Relaxed point defects in Sc2Te (Pnma)

Each is one defect in a periodic cell, named by the atoms that it adds and removes. Nearby atoms may have rearranged, and its site needn't be the most stable one. Unless it was free, the lattice is the bulk crystal's, which may come from another functional.

One interstitial H atom (HSc48Te24), relaxed in r2SCAN with the lattice free:
73
Lattice="-0.0002 7.9022 -0.0003 -0.0007 -0.0005 10.7068 20.1817 19.755 -0.0021" pbc="T T T"
Te 15.431 18.774 0.33
Te 15.443 22.708 0.337
Sc 6.779 6.934 0.355
Sc 6.774 10.837 0.352
Sc 2.773 3 0.727
Sc 2.809 6.872 0.734
Sc 0.196 0.931 1.08
Sc 0.158 4.993 1.193
Sc 10.732 10.863 1.281
Sc 10.733 14.814 1.283
Te 8.582 8.888 1.538
Te 8.563 12.839 1.532
Sc 17.997 18.781 1.718
Sc 18.035 22.697 1.703
Te 12.616 12.838 2.393
Te 12.627 16.789 2.391
Sc 15.589 16.784 2.638
Sc 15.566 20.746 2.638
Sc 5.483 8.885 2.706
Sc 5.497 12.842 2.705
Te 2.531 8.885 2.925
Te 2.54 4.931 2.961
Sc 7.929 10.859 3.638
Sc 7.931 14.818 3.638
Te 18.663 20.741 3.807
Te 18.656 24.691 3.808
Sc 0.641 6.917 4.046
Sc 0.644 2.955 4.057
Sc 10.271 12.835 4.219
Sc 10.28 16.792 4.22
Sc 12.85 14.814 4.615
Sc 12.851 18.765 4.617
Te 5.344 6.913 5.005
Te 5.344 10.864 5.003
Sc 16.866 18.77 4.99
Sc 16.878 22.712 5
Sc 3.312 4.937 5.708
Sc 3.303 8.891 5.691
Te 14.837 16.787 5.688
Te 14.836 20.743 5.693
Sc 7.327 8.887 6.085
Sc 7.331 12.839 6.083
Sc 9.906 10.864 6.481
Sc 9.907 14.813 6.477
Sc 19.532 20.75 6.63
Sc 19.54 24.685 6.63
Te 1.521 2.959 6.899
Te 1.503 6.918 6.863
Sc 12.251 12.84 7.062
Sc 12.253 16.788 7.059
Te 17.646 18.765 7.737
Te 17.662 22.717 7.758
Sc 14.701 14.815 7.991
Sc 14.692 18.764 7.989
Sc 4.618 6.942 8.051
Sc 4.592 10.834 8.055
Te 7.557 10.861 8.305
Te 7.566 14.815 8.308
Sc 2.21 4.984 8.936
Sc 2.123 8.844 8.997
Te 11.607 14.815 9.163
Te 11.613 18.763 9.163
Sc 9.454 12.836 9.412
Sc 9.449 16.792 9.417
Sc 19.978 26.572 9.541
Sc 20.025 22.81 9.589
Sc 17.451 20.741 9.969
Sc 17.403 24.693 9.977
Te 4.77 4.931 10.348
Sc 13.406 16.784 10.345
Sc 13.396 20.745 10.346
Te 4.723 8.888 10.359
H 1.33 2.007 10.513

One Sc vacancy (Sc71Te36, net moment 0.5 μB), relaxed in r2SCAN:
107
Lattice="0 0 -10.7072 0 -11.8348 -10.7072 -20.2056 0 -21.4144" pbc="T T T"
Sc -19.997 -10.849 -41.693
Sc -19.588 -8.858 -38.793
Te -18.646 -8.911 -35.989
Sc -15.59 -8.825 -34.776
Sc -18.044 -10.849 -33.829
Sc -18.042 -6.933 -33.839
Te -15.448 -10.849 -32.516
Te -15.461 -6.909 -32.443
Sc -13.427 -8.883 -31.743
Sc -17.437 -8.909 -31.365
Sc -17.453 -4.931 -31.393
Sc -20.015 -6.927 -31.006
Sc -20.015 -2.936 -31.006
Te -11.627 -10.849 -30.559
Sc -14.719 -10.849 -29.388
Sc -14.721 -6.945 -29.371
Te -17.679 -6.896 -29.164
Te -17.679 -2.967 -29.164
Te -17.667 -10.849 -29.094
Sc -12.294 -8.872 -28.449
Sc -19.568 -4.931 -28.051
Sc -19.588 -1.004 -28.085
Sc -9.928 -10.849 -27.896
Te -14.842 -4.931 -27.107
Te -14.884 -8.885 -27.049
Te -14.884 -0.978 -27.049
Sc -16.892 -6.839 -26.405
Sc -16.892 -3.024 -26.405
Sc -12.864 -10.849 -26.016
Sc -12.876 -6.911 -26.029
Sc -12.876 -2.951 -26.029
Sc -10.292 -8.862 -25.628
Sc -10.296 -4.931 -25.616
Te -18.646 -0.951 -25.281
Te -18.718 -4.931 -25.218
Sc -7.942 -10.849 -25.063
Sc -7.933 -6.903 -25.062
Sc -5.493 -8.878 -24.132
Sc -15.59 -1.037 -24.068
Sc -15.602 -4.931 -24.034
Te -12.633 -8.876 -23.791
Te -12.64 -4.931 -23.796
Te -12.633 -0.987 -23.791
Sc -18.042 -2.929 -23.132
Te -8.587 -8.876 -22.956
Te -8.582 -4.931 -22.956
Sc -10.748 -10.849 -22.685
Sc -10.745 -6.9 -22.687
Sc -10.745 -2.962 -22.687
Sc -2.761 -10.849 -22.164
Sc -6.79 -10.849 -21.775
Sc -6.789 -6.906 -21.777
Te -15.461 -2.954 -21.736
Te -4.749 -8.876 -21.082
Sc -13.421 -4.931 -21.042
Sc -13.427 -0.979 -21.036
Sc -17.437 -0.954 -20.658
Sc -9.466 -8.877 -20.124
Sc -9.467 -4.931 -20.127
Sc -9.466 -0.986 -20.124
Te -11.628 -6.907 -19.859
Te -11.628 -2.956 -19.859
Sc -2.156 -8.883 -19.715
Te -7.574 -10.849 -19.019
Te -7.57 -6.903 -19.023
Te -7.57 -2.96 -19.023
Sc -4.613 -10.849 -18.785
Sc -4.609 -6.904 -18.785
Sc -14.721 -2.917 -18.663
Sc -12.267 -4.931 -17.766
Sc -12.294 -0.99 -17.742
Te -1.509 -10.849 -17.6
Te -1.528 -6.896 -17.615
Sc -9.916 -6.897 -17.196
Sc -9.916 -2.965 -17.196
Sc -7.342 -8.875 -16.799
Sc -7.333 -4.931 -16.8
Sc -7.342 -0.987 -16.799
Sc -3.301 -8.883 -16.43
Sc -3.304 -4.931 -16.422
Te -5.352 -10.849 -15.729
Te -5.345 -6.905 -15.728
Te -5.345 -2.957 -15.728
Sc -10.292 -1 -14.921
Sc -0.657 -10.849 -14.779
Sc -0.639 -6.906 -14.78
Sc -7.933 -2.96 -14.355
Te -2.535 -8.87 -13.678
Te -2.528 -4.931 -13.669
Te -2.535 -0.992 -13.678
Sc -5.488 -4.931 -13.428
Sc -5.493 -0.985 -13.425
Te -8.587 -0.986 -12.249
Sc -0.185 -8.906 -11.868
Sc -0.179 -4.931 -11.836
Sc -2.753 -6.907 -11.451
Sc -2.753 -2.955 -11.451
Sc -6.789 -2.957 -11.07
Te -4.748 -4.931 -10.374
Te -4.749 -0.986 -10.375
Sc -2.157 -4.931 -9.017
Sc -2.156 -0.98 -9.008
Sc -4.609 -2.958 -8.078
Te -1.528 -2.966 -6.907
Sc -3.301 -0.98 -5.723
Sc -0.639 -2.957 -4.073
Sc -0.185 -0.957 -1.161

One Te vacancy (Sc72Te35, net moment 1.2 μB), relaxed in r2SCAN:
107
Lattice="0 0 -10.7072 0 -11.8348 -10.7072 -20.2056 0 -21.4144" pbc="T T T"
Sc -20.051 -10.849 -41.736
Sc -19.572 -8.85 -38.752
Sc -16.918 -10.849 -37.113
Te -18.685 -8.86 -35.917
Sc -15.607 -8.895 -34.757
Sc -18.075 -10.849 -33.817
Sc -17.989 -6.879 -33.81
Te -15.504 -10.849 -32.445
Te -15.371 -6.953 -32.427
Sc -13.278 -9.133 -31.688
Sc -17.468 -8.865 -31.379
Sc -17.342 -4.931 -31.378
Sc -19.986 -6.828 -30.965
Sc -19.986 -3.035 -30.965
Sc -14.641 -6.945 -29.408
Sc -14.852 -10.849 -29.347
Te -17.745 -10.849 -29.16
Te -17.636 -6.897 -29.149
Te -17.636 -2.965 -29.149
Sc -12.268 -9.145 -28.583
Sc -19.542 -4.931 -28.043
Sc -19.572 -1.012 -28.044
Sc -9.797 -10.849 -27.862
Te -14.86 -8.877 -27.102
Te -14.81 -4.931 -27.113
Te -14.86 -0.986 -27.102
Sc -16.87 -6.886 -26.393
Sc -16.87 -2.977 -26.393
Sc -12.837 -6.936 -26.05
Sc -12.837 -2.926 -26.05
Sc -12.918 -10.849 -26.026
Sc -10.286 -4.931 -25.706
Sc -10.299 -8.961 -25.583
Te -18.677 -4.931 -25.215
Te -18.685 -1.003 -25.21
Sc -7.894 -10.849 -25.056
Sc -7.97 -6.917 -25.063
Sc -5.486 -8.855 -24.131
Sc -15.607 -0.967 -24.05
Sc -15.543 -4.931 -24.018
Te -12.662 -8.874 -23.808
Te -12.597 -4.931 -23.822
Te -12.662 -0.988 -23.808
Sc -17.989 -2.983 -23.103
Te -8.624 -4.931 -22.952
Te -8.588 -8.886 -22.944
Sc -10.754 -6.942 -22.688
Sc -10.754 -2.921 -22.688
Sc -10.787 -10.849 -22.606
Sc -2.741 -10.849 -22.153
Sc -6.805 -10.849 -21.761
Sc -6.817 -6.901 -21.772
Te -15.371 -2.909 -21.72
Te -4.754 -8.872 -21.081
Sc -13.355 -4.931 -21.045
Sc -13.278 -0.729 -20.98
Sc -17.468 -0.997 -20.672
Sc -9.524 -9.022 -20.086
Sc -9.514 -4.931 -20.102
Sc -9.524 -0.841 -20.086
Te -11.643 -6.973 -19.858
Te -11.643 -2.889 -19.858
Sc -2.156 -8.84 -19.717
Te -7.498 -10.849 -18.999
Te -7.629 -6.931 -19.031
Te -7.629 -2.931 -19.031
Sc -4.566 -10.849 -18.777
Sc -4.647 -6.904 -18.783
Sc -14.641 -2.917 -18.701
Sc -12.268 -0.717 -17.876
Sc -12.221 -4.931 -17.775
Te -1.525 -10.849 -17.616
Te -1.513 -6.886 -17.608
Sc -9.98 -7.046 -17.193
Sc -9.98 -2.816 -17.193
Sc -7.305 -8.879 -16.789
Sc -7.416 -4.931 -16.82
Sc -7.305 -0.983 -16.789
Sc -3.306 -8.849 -16.424
Sc -3.327 -4.931 -16.432
Te -5.313 -10.849 -15.713
Te -5.373 -6.891 -15.73
Te -5.373 -2.972 -15.73
Sc -10.299 -0.901 -14.876
Sc -0.633 -10.849 -14.773
Sc -0.641 -6.89 -14.78
Sc -7.97 -2.945 -14.356
Te -2.524 -8.871 -13.667
Te -2.554 -4.931 -13.682
Te -2.524 -0.992 -13.667
Sc -5.519 -4.931 -13.427
Sc -5.486 -1.007 -13.424
Te -8.588 -0.977 -12.237
Sc -0.203 -4.931 -11.881
Sc -0.182 -8.802 -11.827
Sc -0.182 -1.061 -11.827
Sc -2.788 -6.89 -11.452
Sc -2.788 -2.972 -11.452
Sc -6.817 -2.961 -11.065
Te -4.786 -4.931 -10.371
Te -4.754 -0.99 -10.374
Sc -2.195 -4.931 -9.004
Sc -2.156 -1.023 -9.01
Sc -4.647 -2.958 -8.076
Te -1.513 -2.977 -6.901
Sc -3.306 -1.013 -5.717
Sc -0.641 -2.972 -4.073
